Relaxed structures from a DFT study of Mo(cyclo[CCHCHCHCHCH]) adsorbed on Mo/N-terminated β-Mo2N(001)

They can include metastable forms and reference structures, such as a clean host or a free molecule. Learned potentials proposed many of the starting structures, and made any amorphous part.

A slab (C6H5Mo73N36), relaxed in rev-vdW-DF2 with the first 72 atoms held:
120
Lattice="12.0037 0 0 -3.0009 9.0027 0 0 0 27.5" pbc="T T F"
Mo 1.511 1.5 6
Mo 7.512 1.5 6
Mo -1.49 4.501 6
Mo 4.511 4.501 6
Mo 1.51 7.502 6
Mo 7.512 7.502 6
N 0.01 0 6.094
N 6.012 0 6.094
N 3.011 3.001 6.094
N 9.013 3.001 6.094
N 0.01 6.002 6.094
N 6.012 6.002 6.094
Mo 4.511 1.5 6.189
Mo 10.513 1.5 6.189
Mo 1.511 4.501 6.189
Mo 7.512 4.501 6.189
Mo -1.49 7.502 6.189
Mo 4.511 7.502 6.189
Mo 3.011 0 7.997
Mo 9.013 0 7.997
Mo 0.01 3.001 7.997
Mo 6.012 3.001 7.997
Mo 3.011 6.002 7.997
Mo 9.013 6.002 7.997
N 1.511 1.5 8.091
N 7.512 1.5 8.091
N -1.49 4.501 8.091
N 4.511 4.501 8.091
N 1.51 7.502 8.091
N 7.512 7.502 8.091
Mo 0.01 0 8.185
Mo 6.012 0 8.185
Mo 3.011 3.001 8.185
Mo 9.013 3.001 8.185
Mo 0.01 6.002 8.185
Mo 6.012 6.002 8.185
Mo 4.511 1.5 9.993
Mo 10.513 1.5 9.993
Mo 1.511 4.501 9.993
Mo 7.512 4.501 9.993
Mo -1.49 7.502 9.993
Mo 4.511 7.502 9.993
N 3.011 0 10.088
N 9.013 0 10.088
N 0.01 3.001 10.088
N 6.012 3.001 10.088
N 3.011 6.002 10.088
N 9.013 6.002 10.088
Mo 1.511 1.5 10.182
Mo 7.512 1.5 10.182
Mo -1.49 4.501 10.182
Mo 4.511 4.501 10.182
Mo 1.51 7.502 10.182
Mo 7.512 7.502 10.182
Mo 0.01 0 11.99
Mo 6.012 0 11.99
Mo 3.011 3.001 11.99
Mo 9.013 3.001 11.99
Mo 0.01 6.002 11.99
Mo 6.012 6.002 11.99
N 4.511 1.5 12.084
N 10.513 1.5 12.084
N 1.511 4.501 12.084
N 7.512 4.501 12.084
N -1.49 7.502 12.084
N 4.511 7.502 12.084
Mo 3.011 0 12.178
Mo 9.013 0 12.178
Mo 0.01 3.001 12.178
Mo 6.012 3.001 12.178
Mo 3.011 6.002 12.178
Mo 9.013 6.002 12.178
N 3 2.999 14.046
N 3.009 8.998 14.048
Mo 1.515 1.509 14.128
Mo 7.53 1.464 14.116
N 9.012 2.993 14.054
Mo 4.476 4.511 14.115
N -0.006 6.011 14.05
N 6.014 5.987 14.053
Mo 1.516 7.511 14.129
N -2.995 8.998 14.055
Mo 1.509 4.526 14.247
Mo 7.543 4.523 14.248
Mo 10.498 4.507 14.157
Mo -1.532 7.466 14.245
Mo 4.517 7.49 14.248
Mo 7.517 7.493 14.163
Mo 4.511 1.504 14.273
Mo 10.508 1.488 14.258
Mo -0.014 2.995 15.976
Mo 0.017 5.975 16.041
Mo 3.003 5.985 15.989
Mo 9.002 5.988 15.985
Mo 6.017 6.052 16.05
Mo 6.012 8.996 15.985
Mo 9 8.995 16.047
Mo 5.993 0.018 16.082
Mo 3.024 2.998 16.079
Mo 6.031 3.011 16.095
Mo 9.059 3.01 16.055
Mo -0.004 8.999 16.132
N 1.456 1.53 16.243
N 7.597 1.492 16.25
N 1.518 7.463 16.248
N -1.491 4.524 16.345
N 4.524 4.575 16.257
N 7.534 7.5 16.35
Mo 4.718 1.721 17.739
C 3.217 0.215 18.283
H 1.728 1.817 18.575
H 1.832 7.741 18.564
C 2.712 1.447 18.86
C 1.457 8.723 18.852
C 5.245 0.519 19.724
C 3.507 2.239 19.73
H 6.233 0.17 20.028
H 3.15 3.222 20.041
C 4.801 1.807 20.107
H 5.447 2.457 20.696

A slab (C6H5Mo73N36), relaxed in rev-vdW-DF2 with the first 72 atoms held:
120
Lattice="12.0037 0 0 -3.0009 9.0027 0 0 0 27.5" pbc="T T F"
Mo 1.511 1.5 6
Mo 7.512 1.5 6
Mo -1.49 4.501 6
Mo 4.511 4.501 6
Mo 1.51 7.502 6
Mo 7.512 7.502 6
N 0.01 0 6.094
N 6.012 0 6.094
N 3.011 3.001 6.094
N 9.013 3.001 6.094
N 0.01 6.002 6.094
N 6.012 6.002 6.094
Mo 4.511 1.5 6.189
Mo 10.513 1.5 6.189
Mo 1.511 4.501 6.189
Mo 7.512 4.501 6.189
Mo -1.49 7.502 6.189
Mo 4.511 7.502 6.189
Mo 3.011 0 7.997
Mo 9.013 0 7.997
Mo 0.01 3.001 7.997
Mo 6.012 3.001 7.997
Mo 3.011 6.002 7.997
Mo 9.013 6.002 7.997
N 1.511 1.5 8.091
N 7.512 1.5 8.091
N -1.49 4.501 8.091
N 4.511 4.501 8.091
N 1.51 7.502 8.091
N 7.512 7.502 8.091
Mo 0.01 0 8.185
Mo 6.012 0 8.185
Mo 3.011 3.001 8.185
Mo 9.013 3.001 8.185
Mo 0.01 6.002 8.185
Mo 6.012 6.002 8.185
Mo 4.511 1.5 9.993
Mo 10.513 1.5 9.993
Mo 1.511 4.501 9.993
Mo 7.512 4.501 9.993
Mo -1.49 7.502 9.993
Mo 4.511 7.502 9.993
N 3.011 0 10.088
N 9.013 0 10.088
N 0.01 3.001 10.088
N 6.012 3.001 10.088
N 3.011 6.002 10.088
N 9.013 6.002 10.088
Mo 1.511 1.5 10.182
Mo 7.512 1.5 10.182
Mo -1.49 4.501 10.182
Mo 4.511 4.501 10.182
Mo 1.51 7.502 10.182
Mo 7.512 7.502 10.182
Mo 0.01 0 11.99
Mo 6.012 0 11.99
Mo 3.011 3.001 11.99
Mo 9.013 3.001 11.99
Mo 0.01 6.002 11.99
Mo 6.012 6.002 11.99
N 4.511 1.5 12.084
N 10.513 1.5 12.084
N 1.511 4.501 12.084
N 7.512 4.501 12.084
N -1.49 7.502 12.084
N 4.511 7.502 12.084
Mo 3.011 0 12.178
Mo 9.013 0 12.178
Mo 0.01 3.001 12.178
Mo 6.012 3.001 12.178
Mo 3.011 6.002 12.178
Mo 9.013 6.002 12.178
N 3.01 2.995 14.048
N 0 5.999 14.047
N 11.998 0.009 14.05
Mo 1.516 1.509 14.13
N 9.01 2.996 14.054
Mo -1.486 4.51 14.127
Mo 4.529 4.464 14.115
N 6.012 5.993 14.055
Mo 1.476 7.512 14.117
N 3.015 8.988 14.053
Mo 4.518 1.487 14.248
Mo 7.518 1.492 14.163
Mo 10.471 1.464 14.244
Mo -1.492 7.526 14.247
Mo 4.544 7.525 14.247
Mo 7.497 7.507 14.157
Mo 1.512 4.506 14.272
Mo 7.508 4.489 14.258
Mo 6.018 0.049 16.05
Mo 6.011 2.993 15.985
Mo 9.001 2.992 16.047
Mo 8.992 5.996 15.976
Mo -2.983 8.976 16.041
Mo 0.003 8.985 15.989
Mo 6.002 8.988 15.985
Mo -0.003 2.997 16.133
Mo 2.991 3.016 16.082
Mo 0.027 5.999 16.08
Mo 3.035 6.013 16.096
Mo 6.058 6.01 16.055
N 1.519 1.46 16.249
N 10.46 4.53 16.243
N 7.535 1.498 16.35
N 4.596 4.491 16.25
N 7.513 7.524 16.345
N 1.526 7.577 16.259
Mo 1.72 4.72 17.739
C 0.219 3.214 18.283
H 1.834 1.736 18.565
H -1.268 4.818 18.576
C 1.46 2.719 18.852
C -0.284 4.447 18.861
C 2.249 3.517 19.723
C 0.513 5.238 19.729
H 3.238 3.168 20.026
H 0.156 6.222 20.039
C 1.807 4.805 20.106
H 2.454 5.454 20.695

A slab (C6H5Mo73N36), relaxed in rev-vdW-DF2 with the first 72 atoms held:
120
Lattice="12.0037 0 0 -3.0009 9.0027 0 0 0 27.5" pbc="T T F"
Mo 1.511 1.5 6
Mo 7.512 1.5 6
Mo -1.49 4.501 6
Mo 4.511 4.501 6
Mo 1.51 7.502 6
Mo 7.512 7.502 6
N 0.01 0 6.094
N 6.012 0 6.094
N 3.011 3.001 6.094
N 9.013 3.001 6.094
N 0.01 6.002 6.094
N 6.012 6.002 6.094
Mo 4.511 1.5 6.189
Mo 10.513 1.5 6.189
Mo 1.511 4.501 6.189
Mo 7.512 4.501 6.189
Mo -1.49 7.502 6.189
Mo 4.511 7.502 6.189
Mo 3.011 0 7.997
Mo 9.013 0 7.997
Mo 0.01 3.001 7.997
Mo 6.012 3.001 7.997
Mo 3.011 6.002 7.997
Mo 9.013 6.002 7.997
N 1.511 1.5 8.091
N 7.512 1.5 8.091
N -1.49 4.501 8.091
N 4.511 4.501 8.091
N 1.51 7.502 8.091
N 7.512 7.502 8.091
Mo 0.01 0 8.185
Mo 6.012 0 8.185
Mo 3.011 3.001 8.185
Mo 9.013 3.001 8.185
Mo 0.01 6.002 8.185
Mo 6.012 6.002 8.185
Mo 4.511 1.5 9.993
Mo 10.513 1.5 9.993
Mo 1.511 4.501 9.993
Mo 7.512 4.501 9.993
Mo -1.49 7.502 9.993
Mo 4.511 7.502 9.993
N 3.011 0 10.088
N 9.013 0 10.088
N 0.01 3.001 10.088
N 6.012 3.001 10.088
N 3.011 6.002 10.088
N 9.013 6.002 10.088
Mo 1.511 1.5 10.182
Mo 7.512 1.5 10.182
Mo -1.49 4.501 10.182
Mo 4.511 4.501 10.182
Mo 1.51 7.502 10.182
Mo 7.512 7.502 10.182
Mo 0.01 0 11.99
Mo 6.012 0 11.99
Mo 3.011 3.001 11.99
Mo 9.013 3.001 11.99
Mo 0.01 6.002 11.99
Mo 6.012 6.002 11.99
N 4.511 1.5 12.084
N 10.513 1.5 12.084
N 1.511 4.501 12.084
N 7.512 4.501 12.084
N -1.49 7.502 12.084
N 4.511 7.502 12.084
Mo 3.011 0 12.178
Mo 9.013 0 12.178
Mo 0.01 3.001 12.178
Mo 6.012 3.001 12.178
Mo 3.011 6.002 12.178
Mo 9.013 6.002 12.178
N 9.018 2.993 14.044
N 0.015 6 14.038
N 6.002 0.017 14.068
N 3.008 3.003 14.065
Mo -1.456 4.441 14.055
Mo 4.516 4.491 14.143
N 6.016 6.026 14.062
N -2.98 8.994 14.076
Mo 1.519 1.474 14.173
Mo 7.525 1.538 14.184
Mo 7.464 4.49 14.238
Mo 1.513 7.502 14.163
Mo 7.559 7.474 14.17
Mo -1.442 7.562 14.242
Mo 4.499 1.508 14.271
Mo 10.508 1.512 14.272
Mo 1.501 4.51 14.253
Mo 4.518 7.538 14.261
Mo 3.02 0.012 15.988
Mo 9 0.036 16.005
Mo 0.034 2.999 15.98
Mo 6 3.022 15.981
Mo 3.008 6.022 15.972
Mo 9.05 5.968 15.993
Mo 0.013 6.054 16.03
Mo 0.005 0.061 16.087
Mo 2.945 3.015 16.059
Mo 8.915 3.092 16.137
Mo 5.886 5.946 16.084
Mo 3.002 8.998 16.061
N -1.415 4.475 16.172
N 7.476 1.516 16.34
N 4.424 4.479 16.323
N 1.512 7.516 16.345
N 7.46 7.553 16.305
N 1.525 1.489 16.376
C 8.361 4.238 18.003
Mo 7.654 6.484 18.009
H 6.204 3.625 18.09
C 6.986 4.331 18.453
H -1.657 4.989 18.544
C 9.285 5.021 18.793
C 6.58 5.116 19.578
H 5.525 5.141 19.854
C 8.885 5.838 19.887
C 7.527 5.891 20.286
H 9.63 6.443 20.404
H 7.213 6.531 21.11

A slab (C6H5Mo73N36), relaxed in rev-vdW-DF2 with the first 72 atoms held:
120
Lattice="12.0037 0 0 -3.0009 9.0027 0 0 0 27.5" pbc="T T F"
Mo 1.511 1.5 6
Mo 7.512 1.5 6
Mo -1.49 4.501 6
Mo 4.511 4.501 6
Mo 1.51 7.502 6
Mo 7.512 7.502 6
N 0.01 0 6.094
N 6.012 0 6.094
N 3.011 3.001 6.094
N 9.013 3.001 6.094
N 0.01 6.002 6.094
N 6.012 6.002 6.094
Mo 4.511 1.5 6.189
Mo 10.513 1.5 6.189
Mo 1.511 4.501 6.189
Mo 7.512 4.501 6.189
Mo -1.49 7.502 6.189
Mo 4.511 7.502 6.189
Mo 3.011 0 7.997
Mo 9.013 0 7.997
Mo 0.01 3.001 7.997
Mo 6.012 3.001 7.997
Mo 3.011 6.002 7.997
Mo 9.013 6.002 7.997
N 1.511 1.5 8.091
N 7.512 1.5 8.091
N -1.49 4.501 8.091
N 4.511 4.501 8.091
N 1.51 7.502 8.091
N 7.512 7.502 8.091
Mo 0.01 0 8.185
Mo 6.012 0 8.185
Mo 3.011 3.001 8.185
Mo 9.013 3.001 8.185
Mo 0.01 6.002 8.185
Mo 6.012 6.002 8.185
Mo 4.511 1.5 9.993
Mo 10.513 1.5 9.993
Mo 1.511 4.501 9.993
Mo 7.512 4.501 9.993
Mo -1.49 7.502 9.993
Mo 4.511 7.502 9.993
N 3.011 0 10.088
N 9.013 0 10.088
N 0.01 3.001 10.088
N 6.012 3.001 10.088
N 3.011 6.002 10.088
N 9.013 6.002 10.088
Mo 1.511 1.5 10.182
Mo 7.512 1.5 10.182
Mo -1.49 4.501 10.182
Mo 4.511 4.501 10.182
Mo 1.51 7.502 10.182
Mo 7.512 7.502 10.182
Mo 0.01 0 11.99
Mo 6.012 0 11.99
Mo 3.011 3.001 11.99
Mo 9.013 3.001 11.99
Mo 0.01 6.002 11.99
Mo 6.012 6.002 11.99
N 4.511 1.5 12.084
N 10.513 1.5 12.084
N 1.511 4.501 12.084
N 7.512 4.501 12.084
N -1.49 7.502 12.084
N 4.511 7.502 12.084
Mo 3.011 0 12.178
Mo 9.013 0 12.178
Mo 0.01 3.001 12.178
Mo 6.012 3.001 12.178
Mo 3.011 6.002 12.178
Mo 9.013 6.002 12.178
Mo 7.552 1.454 13.864
N 3.002 3.008 14.027
N -0.009 6.008 14.044
N 6.012 5.987 14.048
Mo 1.496 7.513 14.039
N 6.01 0.019 14.1
N 8.997 3 14.08
Mo 4.486 4.521 14.125
Mo 7.557 7.451 14.118
N -3 8.998 14.053
Mo 4.46 1.44 14.231
Mo 1.522 1.506 14.159
Mo -1.497 4.505 14.173
Mo -1.553 7.46 14.249
Mo 10.522 1.536 14.258
Mo 1.521 4.519 14.261
Mo 7.58 4.574 14.256
Mo 4.457 7.489 14.254
N 7.461 1.6 15.865
Mo 9.014 0.002 16.045
Mo 11.97 0.036 16.042
Mo 0.004 3.009 15.999
Mo -0.017 5.967 16.037
Mo 2.988 6.028 15.975
Mo 8.986 6.005 16.009
Mo 6.009 6.067 16.036
Mo 3.097 0.064 16.065
Mo 3.061 2.973 16.063
Mo 9.065 3.047 16.126
Mo 5.939 0.085 16.249
N 1.489 7.46 16.168
N 1.481 1.526 16.298
N 4.485 4.608 16.264
N 7.529 7.515 16.337
Mo 5.899 2.939 16.357
N -1.489 4.533 16.403
C 4.276 0.723 17.733
Mo 7.645 1.39 17.822
C 4.323 2.199 17.846
H 3.318 2.718 18.068
C 2.237 8.984 18.515
C 5.391 2.871 18.593
H 2.102 7.91 18.657
H 5.227 3.911 18.897
C 6.106 0.655 19.468
C 6.193 2.057 19.5
H 6.599 0.061 20.242
H 6.75 2.554 20.301

A slab (C6H5Mo73N36), relaxed in rev-vdW-DF2 with the first 72 atoms held:
120
Lattice="12.0037 0 0 -3.0009 9.0027 0 0 0 27.5" pbc="T T F"
Mo 1.511 1.5 6
Mo 7.512 1.5 6
Mo -1.49 4.501 6
Mo 4.511 4.501 6
Mo 1.51 7.502 6
Mo 7.512 7.502 6
N 0.01 0 6.094
N 6.012 0 6.094
N 3.011 3.001 6.094
N 9.013 3.001 6.094
N 0.01 6.002 6.094
N 6.012 6.002 6.094
Mo 4.511 1.5 6.189
Mo 10.513 1.5 6.189
Mo 1.511 4.501 6.189
Mo 7.512 4.501 6.189
Mo -1.49 7.502 6.189
Mo 4.511 7.502 6.189
Mo 3.011 0 7.997
Mo 9.013 0 7.997
Mo 0.01 3.001 7.997
Mo 6.012 3.001 7.997
Mo 3.011 6.002 7.997
Mo 9.013 6.002 7.997
N 1.511 1.5 8.091
N 7.512 1.5 8.091
N -1.49 4.501 8.091
N 4.511 4.501 8.091
N 1.51 7.502 8.091
N 7.512 7.502 8.091
Mo 0.01 0 8.185
Mo 6.012 0 8.185
Mo 3.011 3.001 8.185
Mo 9.013 3.001 8.185
Mo 0.01 6.002 8.185
Mo 6.012 6.002 8.185
Mo 4.511 1.5 9.993
Mo 10.513 1.5 9.993
Mo 1.511 4.501 9.993
Mo 7.512 4.501 9.993
Mo -1.49 7.502 9.993
Mo 4.511 7.502 9.993
N 3.011 0 10.088
N 9.013 0 10.088
N 0.01 3.001 10.088
N 6.012 3.001 10.088
N 3.011 6.002 10.088
N 9.013 6.002 10.088
Mo 1.511 1.5 10.182
Mo 7.512 1.5 10.182
Mo -1.49 4.501 10.182
Mo 4.511 4.501 10.182
Mo 1.51 7.502 10.182
Mo 7.512 7.502 10.182
Mo 0.01 0 11.99
Mo 6.012 0 11.99
Mo 3.011 3.001 11.99
Mo 9.013 3.001 11.99
Mo 0.01 6.002 11.99
Mo 6.012 6.002 11.99
N 4.511 1.5 12.084
N 10.513 1.5 12.084
N 1.511 4.501 12.084
N 7.512 4.501 12.084
N -1.49 7.502 12.084
N 4.511 7.502 12.084
Mo 3.011 0 12.178
Mo 9.013 0 12.178
Mo 0.01 3.001 12.178
Mo 6.012 3.001 12.178
Mo 3.011 6.002 12.178
Mo 9.013 6.002 12.178
N 0.012 -0.001 14.024
N 3.02 2.993 14.049
N 6.009 0.001 14.055
Mo 1.505 1.462 14.139
N 9.001 3.016 14.053
N 0.003 6.008 14.05
N 6.007 6.007 14.054
Mo 1.499 7.484 14.145
Mo 7.536 7.523 14.134
Mo 4.538 1.529 14.249
Mo 7.507 1.503 14.167
Mo 10.501 1.511 14.249
Mo -1.474 4.519 14.154
Mo 1.509 4.487 14.248
Mo 4.526 4.488 14.16
Mo 7.474 4.477 14.246
Mo -1.487 7.51 14.288
Mo 4.52 7.516 14.258
Mo 6.019 0.014 16.048
Mo 9.007 0 15.974
Mo 0.005 2.987 15.972
Mo 2.997 3.05 16.042
Mo 6.016 2.995 15.988
Mo 8.996 2.994 16.041
Mo 3.037 6.002 15.981
Mo 5.978 5.991 16.049
Mo 0.02 6 16.137
Mo 9.036 6.029 16.053
Mo -0.01 8.965 16.063
Mo 0.008 0.003 16.178
N 1.529 1.533 16.245
N 7.462 7.5 16.24
N 7.507 1.505 16.348
N 10.519 4.426 16.292
N 4.524 4.482 16.343
N 1.594 7.48 16.278
Mo -1.365 7.339 17.807
C -2.841 8.864 18.351
H 1.803 1.306 18.61
H 7.661 7.276 18.619
C 1.399 0.343 18.924
C 8.637 7.646 18.932
C 9.421 6.84 19.795
C -0.823 8.537 19.791
H 9.055 5.858 20.096
H 0.173 8.869 20.09
C -1.279 7.25 20.167
H -0.64 6.59 20.752
